Relaxed crystal structures

RaIBr (Pnma), relaxed in r2SCAN+rVV10:
{"group": "Pnma", "cell": {"a": 8.857, "b": 5.197, "c": 10.271}, "sites": [["Ra", "4c", 0.2313, 0.25, 0.1238], ["Br", "4c", 0.8561, 0.25, 0.0663], ["I", "4c", 0.4712, 0.25, 0.8286]]}

RaIBr (P-62m), relaxed in r2SCAN+rVV10:
{"group": "P-62m", "cell": {"a": 8.848, "c": 5.2}, "sites": [["Ra", "1b", 0, 0, 0.5], ["Ra", "2c", "1/3", "2/3", 0], ["Br", "3f", 0.2521, 0, 0], ["I", "3g", 0.5859, 0, 0.5]]}

RaIBr (F-43m), relaxed in r2SCAN+rVV10:
{"group": "F-43m", "cell": {"a": 8.154}, "sites": [["Ra", "4a", 0, 0, 0], ["Br", "4c", 0.25, 0.25, 0.25], ["I", "4d", 0.75, 0.75, 0.75]]}

SrIBr (P21/c), relaxed in r2SCAN+rVV10:
{"group": "P2_1/c", "cell": {"a": 7.44, "b": 7.958, "c": 8, "beta": 99.57}, "sites": [["Sr", "4e", 0.2705, 0.0628, 0.1933], ["Br", "4e", 0.0794, 0.3593, 0.3263], ["I", "4e", 0.4154, 0.7655, 0.4903]]}

RaIBr (P4/nmm), relaxed in r2SCAN+rVV10:
{"group": "P4/nmm", "origin": 2, "cell": {"a": 5.208, "c": 8.916}, "sites": [["Ra", "2c", 0.25, 0.25, 0.2324], ["Br", "2a", 0.75, 0.25, 0], ["I", "2c", 0.25, 0.25, 0.6396]]}
